Relaxed point defects in ErNiSc (P-62m)

Each is one defect in a periodic cell, named by the atoms that it adds and removes. Nearby atoms may have rearranged, and its site needn't be the most stable one. Unless it was free, the lattice is the bulk crystal's, which may come from another functional.

One interstitial H atom (Er6HNi6Sc6), relaxed in r2SCAN with the lattice free:
19
Lattice="3.3579 -5.8683 0 6.761 0.0261 0 0 0 9.3271" pbc="T T T"
Sc 4.281 -4.296 2.273
Ni 6.767 -3.894 2.315
Ni 3.387 -1.943 2.315
Sc 0.905 -1.572 2.356
Sc 4.971 0.01 2.356
Ni 3.38 -5.858 4.645
Er 2.026 -3.52 4.645
Er 5.382 -2.391 4.645
Er 2.724 0.007 4.645
Sc 0.905 -1.572 6.934
Sc 4.971 0.01 6.934
Sc 4.281 -4.296 7.017
Ni 6.767 -3.894 6.975
Ni 3.387 -1.943 6.975
H 4.223 -4.398 9.309
Er 8.746 -3.492 9.309
Er 5.426 -2.314 9.309
Er 2.746 -0.028 9.309
Ni 6.765 0.006 9.309
